Relaxed crystal structures

Cs2TlSbBr6 (Fm-3m), relaxed in HSE06:
{"group": "Fm-3m", "cell": {"a": 11.934}, "sites": [["Cs", "8c", 0.25, 0.25, 0.25], ["Tl", "4a", 0, 0, 0], ["Sb", "4b", 0.5, 0.5, 0.5], ["Br", "24e", 0.2659, 0, 0]]}

Cs2CuSbCl6 (Fm-3m), relaxed in HSE06:
{"group": "Fm-3m", "cell": {"a": 10.494}, "sites": [["Cs", "8c", 0.25, 0.25, 0.25], ["Cu", "4a", 0, 0, 0], ["Sb", "4b", 0.5, 0.5, 0.5], ["Cl", "24e", 0.2463, 0, 0]]}

Cs2NaSbCl6 (Fm-3m), relaxed in HSE06:
{"group": "Fm-3m", "cell": {"a": 10.881}, "sites": [["Cs", "8c", 0.25, 0.25, 0.25], ["Na", "4a", 0, 0, 0], ["Sb", "4b", 0.5, 0.5, 0.5], ["Cl", "24e", 0.2566, 0, 0]]}

Cs2TlSbI6 (Fm-3m), relaxed in HSE06:
{"group": "Fm-3m", "cell": {"a": 12.698}, "sites": [["Cs", "8c", 0.25, 0.25, 0.25], ["Tl", "4a", 0, 0, 0], ["Sb", "4b", 0.5, 0.5, 0.5], ["I", "24e", 0.2634, 0, 0]]}

Tl6SbI3 (Fm-3m), relaxed in PBE:
{"group": "Fm-3m", "cell": {"a": 13.267}, "sites": [["I", "8c", 0.25, 0.25, 0.25], ["I", "4a", 0, 0, 0], ["Sb", "4b", 0.5, 0.5, 0.5], ["Tl", "24e", 0.2621, 0, 0]]}

Rb2TlSbBr6 (Fm-3m), relaxed in HSE06:
{"group": "Fm-3m", "cell": {"a": 11.881}, "sites": [["Rb", "8c", 0.25, 0.25, 0.25], ["Tl", "4a", 0, 0, 0], ["Sb", "4b", 0.5, 0.5, 0.5], ["Br", "24e", 0.2653, 0, 0]]}

Cs2TlSbCl6 (Fm-3m), relaxed in HSE06:
{"group": "Fm-3m", "cell": {"a": 11.423}, "sites": [["Cs", "8c", 0.25, 0.25, 0.25], ["Tl", "4a", 0, 0, 0], ["Sb", "4b", 0.5, 0.5, 0.5], ["Cl", "24e", 0.2684, 0, 0]]}
